Relaxed structures: Cmcm SnSe(010) on R-3m Bi2Te2S(0001)

5 cells of SnSe(010) on 6 of Bi2Te2S(0001), with [001] along [1-210]; the film is strained by +4.0% and +0.7% in the plane and −0.8% along its normal. The learned potential PET-MAD placed the film on the substrate, for up to three pairs of terminations. DFT then relaxed up to 6 Å on each side of the interface, with the rest of the substrate held and the rest of the film rigid, and the same atoms of each slab alone.

The interface (36 Bi, 18 S, 40 Se, 40 Sn and 36 Te atoms), relaxed in r2SCAN+rVV10:
170
Lattice="4.2592 0 0 0 22.1314 0 0 0 64.8" pbc="T T F"
Te 0.006 0.003 6.778
Te 2.135 3.692 6.778
Te 0.006 7.38 6.778
Te 2.135 11.069 6.778
Te 0.006 14.757 6.778
Te 2.135 18.446 6.778
Bi 2.135 1.235 8.55
Bi 0.005 4.924 8.55
Bi 2.135 8.612 8.55
Bi 0.005 12.301 8.55
Bi 2.135 15.989 8.55
Bi 0.005 19.678 8.55
S 0.005 2.462 10.293
S 2.134 6.15 10.293
S 0.005 9.839 10.293
S 2.134 13.527 10.293
S 0.005 17.216 10.293
S 2.134 20.905 10.293
Bi 0 0 12.017
Bi 2.13 3.689 12.017
Bi 0 7.377 12.017
Bi 2.13 11.066 12.017
Bi 0 14.754 12.017
Bi 2.13 18.443 12.017
Te 2.13 1.23 13.794
Te 0 4.918 13.794
Te 2.13 8.607 13.794
Te 0 12.295 13.794
Te 2.13 15.984 13.794
Te 0 19.672 13.794
Te 0 2.459 16.973
Te 2.13 6.148 16.973
Te 0 9.836 16.973
Te 2.13 13.525 16.973
Te 0 17.213 16.973
Te 2.13 20.902 16.973
Bi 0 0 18.75
Bi 2.13 3.689 18.75
Bi 0 7.377 18.75
Bi 2.13 11.066 18.75
Bi 0 14.754 18.75
Bi 2.13 18.443 18.75
S 2.13 1.23 20.48
S 0 4.918 20.48
S 2.13 8.607 20.48
S 0 12.295 20.48
S 2.13 15.984 20.48
S 0 19.672 20.48
Bi 0 2.459 22.211
Bi 2.13 6.148 22.211
Bi 0 9.836 22.211
Bi 2.13 13.525 22.211
Bi 0 17.213 22.211
Bi 2.13 20.902 22.211
Te 0 0 23.988
Te 2.13 3.689 23.988
Te 0 7.377 23.988
Te 2.13 11.066 23.988
Te 0 14.754 23.988
Te 2.13 18.443 23.988
Te 2.13 1.23 27.167
Te 0 4.918 27.167
Te 2.13 8.607 27.167
Te 0 12.295 27.167
Te 2.13 15.984 27.167
Te 0 19.672 27.167
Bi 0 2.459 28.944
Bi 2.13 6.148 28.944
Bi 0 9.836 28.944
Bi 2.13 13.525 28.944
Bi 0 17.213 28.944
Bi 2.13 20.902 28.944
S 4.255 -0.001 30.667
S 2.13 3.693 30.669
S 4.252 7.38 30.674
S 2.127 11.062 30.667
S 0.001 14.764 30.675
S 2.122 18.441 30.691
Bi 2.119 1.226 32.395
Bi 4.254 4.913 32.383
Bi 2.122 8.621 32.406
Bi 4.253 12.282 32.415
Bi 2.123 15.975 32.414
Bi 4.257 19.664 32.424
Te 4.249 2.457 34.173
Te 2.13 6.149 34.158
Te 4.248 9.841 34.2
Te 2.124 13.506 34.196
Te 4.258 17.211 34.2
Te 2.121 20.923 34.191
Sn 1.954 10.773 37.435
Sn 1.944 1.913 37.472
Sn 1.929 15.212 37.539
Sn 1.938 19.568 37.506
Sn 1.927 6.283 37.631
Se 4.067 3.786 37.746
Se 4.058 8.174 37.706
Se 4.077 12.643 37.681
Se 4.067 21.453 37.69
Se 4.058 17.062 37.835
Se 1.932 1.554 40.144
Se 1.933 10.419 40.118
Se 1.934 14.821 40.198
Se 1.932 19.282 40.209
Se 1.931 5.986 40.32
Sn 4.061 8.566 40.386
Sn 4.066 12.96 40.391
Sn 4.063 21.826 40.384
Sn 4.061 4.111 40.454
Sn 4.062 17.435 40.508
Sn 2.034 3.704 43.377
Sn 2.034 8.13 43.377
Sn 2.034 12.556 43.377
Sn 2.034 16.982 43.377
Sn 2.034 21.409 43.377
Se 4.157 1.493 43.575
Se 4.157 5.919 43.575
Se 4.157 10.345 43.575
Se 4.157 14.771 43.575
Se 4.157 19.198 43.575
Se 2.028 3.708 46.061
Se 2.028 8.134 46.061
Se 2.028 12.56 46.061
Se 2.028 16.986 46.061
Se 2.028 21.413 46.061
Sn 4.162 1.494 46.259
Sn 4.162 5.921 46.259
Sn 4.162 10.347 46.259
Sn 4.162 14.773 46.259
Sn 4.162 19.2 46.259
Sn 2.034 1.49 49.198
Sn 2.034 5.917 49.198
Sn 2.034 10.343 49.198
Sn 2.034 14.769 49.198
Sn 2.034 19.196 49.198
Se 4.157 3.706 49.396
Se 4.157 8.132 49.396
Se 4.157 12.558 49.396
Se 4.157 16.985 49.396
Se 4.157 21.411 49.396
Se 2.028 1.494 51.882
Se 2.028 5.921 51.882
Se 2.028 10.347 51.882
Se 2.028 14.773 51.882
Se 2.028 19.2 51.882
Sn 4.162 3.708 52.081
Sn 4.162 8.134 52.081
Sn 4.162 12.56 52.081
Sn 4.162 16.986 52.081
Sn 4.162 21.413 52.081
Sn 2.01 3.151 55.062
Sn 2.01 7.578 55.062
Sn 2.01 12.004 55.062
Sn 2.01 16.43 55.062
Sn 2.01 20.856 55.062
Se 4.136 1.31 55.31
Se 4.136 5.736 55.31
Se 4.136 10.163 55.31
Se 4.136 14.589 55.31
Se 4.136 19.015 55.31
Se 2.003 3.541 57.749
Se 2.003 7.967 57.749
Se 2.003 12.393 57.749
Se 2.003 16.82 57.749
Se 2.003 21.246 57.749
Sn 4.136 0.962 58.002
Sn 4.136 5.389 58.002
Sn 4.136 9.815 58.002
Sn 4.136 14.241 58.002
Sn 4.136 18.668 58.002

The strained slab of Cmcm SnSe(010) alone (40 Se and 40 Sn atoms), relaxed in r2SCAN+rVV10:
80
Lattice="4.2592 0 0 0 22.1314 0 0 0 33.6" pbc="T T F"
Sn 1.829 1.849 6.568
Sn 1.829 6.275 6.565
Sn 1.83 10.701 6.567
Sn 1.829 15.127 6.568
Sn 1.83 19.554 6.57
Se 3.958 3.709 6.806
Se 3.959 8.134 6.805
Se 3.959 12.56 6.806
Se 3.959 16.987 6.807
Se 3.959 21.414 6.807
Se 1.829 1.502 9.242
Se 1.829 5.928 9.239
Se 1.829 10.355 9.24
Se 1.829 14.781 9.242
Se 1.829 19.207 9.243
Sn 3.959 4.076 9.488
Sn 3.959 8.502 9.487
Sn 3.959 12.929 9.488
Sn 3.959 17.355 9.489
Sn 3.96 21.781 9.489
Sn 1.833 3.567 12.441
Sn 1.833 7.993 12.441
Sn 1.833 12.419 12.441
Sn 1.833 16.845 12.441
Sn 1.833 21.272 12.441
Se 3.956 1.356 12.639
Se 3.956 5.782 12.639
Se 3.956 10.208 12.639
Se 3.956 14.634 12.639
Se 3.956 19.061 12.639
Se 1.828 3.57 15.124
Se 1.828 7.997 15.124
Se 1.828 12.423 15.124
Se 1.828 16.849 15.124
Se 1.828 21.275 15.124
Sn 3.961 1.357 15.323
Sn 3.961 5.784 15.323
Sn 3.961 10.21 15.323
Sn 3.961 14.636 15.323
Sn 3.961 19.062 15.323
Sn 1.833 1.353 18.262
Sn 1.833 5.78 18.262
Sn 1.833 10.206 18.262
Sn 1.833 14.632 18.262
Sn 1.833 19.058 18.262
Se 3.956 3.569 18.46
Se 3.956 7.995 18.46
Se 3.956 12.421 18.46
Se 3.956 16.848 18.46
Se 3.956 21.274 18.46
Se 1.828 1.357 20.946
Se 1.828 5.784 20.946
Se 1.828 10.21 20.946
Se 1.828 14.636 20.946
Se 1.828 19.062 20.946
Sn 3.961 3.571 21.145
Sn 3.961 7.997 21.145
Sn 3.961 12.423 21.145
Sn 3.961 16.849 21.145
Sn 3.961 21.276 21.145
Sn 1.809 3.014 24.126
Sn 1.809 7.44 24.126
Sn 1.809 11.867 24.126
Sn 1.809 16.293 24.126
Sn 1.809 20.719 24.126
Se 3.936 1.173 24.374
Se 3.936 5.599 24.374
Se 3.936 10.025 24.374
Se 3.936 14.452 24.374
Se 3.936 18.878 24.374
Se 1.803 3.404 26.813
Se 1.803 7.83 26.813
Se 1.803 12.256 26.813
Se 1.803 16.682 26.813
Se 1.803 21.109 26.813
Sn 3.936 0.825 27.066
Sn 3.936 5.252 27.066
Sn 3.936 9.678 27.066
Sn 3.936 14.104 27.066
Sn 3.936 18.53 27.066
